Relaxed structures from a DFT study of the gas-phase ligand exchange Cu(iPr-amd) + AlH3 → CuH + AlH2(iPr-amd); iPr-amd: N,N'-diisopropylacetamidinate

They can include metastable forms and fragments. Learned potentials proposed many of the starting structures.

A free molecule (1 Al, 8 C, 19 H and 2 N atoms, singlet), relaxed in ωB97X-D3(BJ):
30
pbc="F F F"
Al 1.444 -0.111 -1.195
C -1.492 0.092 1.294
H -2.409 0.346 0.74
H -1.33 0.853 2.067
H -1.653 -0.88 1.78
C -0.333 0.014 0.339
N 0.682 0.871 0.286
C 0.808 2.1 1.048
H 0.499 1.918 2.094
C -0.072 3.208 0.463
H 0.033 4.143 1.036
H 0.216 3.404 -0.582
H -1.135 2.92 0.471
C 2.281 2.503 1.058
H 2.902 1.704 1.489
H 2.63 2.689 0.028
H 2.436 3.424 1.641
N -0.199 -0.927 -0.591
C -1.06 -2.085 -0.746
H -2.09 -1.818 -0.444
C -1.086 -2.477 -2.222
H -1.735 -3.35 -2.389
H -0.07 -2.736 -2.563
H -1.449 -1.643 -2.842
C -0.579 -3.245 0.131
H 0.446 -3.531 -0.154
H -1.231 -4.126 0.018
H -0.563 -2.963 1.195
H 1.344 0.638 -2.601
H 2.766 -0.935 -0.851

The products' complex (1 Al, 8 C, 1 Cu, 20 H and 2 N atoms, singlet), relaxed in ωB97X-D3(BJ):
32
pbc="F F F"
Cu 1.317 -0.358 -3.186
C -1.791 0.064 1.254
H -2.625 -0.229 0.602
H -2.008 1.044 1.695
H -1.722 -0.679 2.062
C -0.505 0.075 0.479
N 0.379 1.072 0.457
C 0.328 2.291 1.246
H -0.71 2.672 1.26
C 0.779 2.037 2.687
H 0.743 2.963 3.282
H 1.813 1.656 2.697
H 0.139 1.288 3.179
C 1.204 3.336 0.559
H 1.189 4.289 1.11
H 2.249 2.986 0.514
H 0.859 3.521 -0.47
N -0.082 -0.935 -0.276
C -0.833 -2.146 -0.579
H -1.438 -2.416 0.305
C 0.162 -3.274 -0.849
H 0.78 -3.024 -1.727
H 0.824 -3.429 0.016
H -0.365 -4.216 -1.062
C -1.763 -1.929 -1.775
H -2.35 -2.838 -1.982
H -2.466 -1.1 -1.596
H -1.168 -1.69 -2.671
Al 1.492 0.044 -0.713
H 1.452 0.881 -2.175
H 2.926 -0.404 -0.217
H 1.188 -1.552 -4.128

An intermediate (1 Al, 8 C, 1 Cu, 20 H and 2 N atoms, singlet), relaxed in ωB97X-D3(BJ):
32
pbc="F F F"
Cu 1.542 -0.53 1.833
C -1.125 -0.662 -1.385
H -0.864 -0.099 -2.294
H -1.058 -1.728 -1.616
H -2.172 -0.433 -1.141
C -0.212 -0.268 -0.241
N 0.6 -1.158 0.307
C 0.805 -2.509 -0.213
H -0.16 -2.976 -0.479
C 1.712 -2.496 -1.446
H 1.271 -1.906 -2.264
H 1.893 -3.518 -1.819
H 2.682 -2.041 -1.191
C 1.416 -3.349 0.907
H 0.759 -3.359 1.791
H 1.581 -4.39 0.587
H 2.398 -2.936 1.204
N -0.236 0.991 0.219
C -1.248 1.937 -0.299
H -1.554 1.625 -1.307
C -2.487 1.945 0.601
H -3.257 2.627 0.205
H -2.216 2.275 1.615
H -2.925 0.937 0.678
C -0.655 3.34 -0.455
H -1.399 4.009 -0.916
H -0.382 3.781 0.516
H 0.241 3.321 -1.092
Al 0.96 1.795 1.545
H 1.807 0.672 2.77
H 0.088 2.629 2.584
H 2.195 2.475 0.798
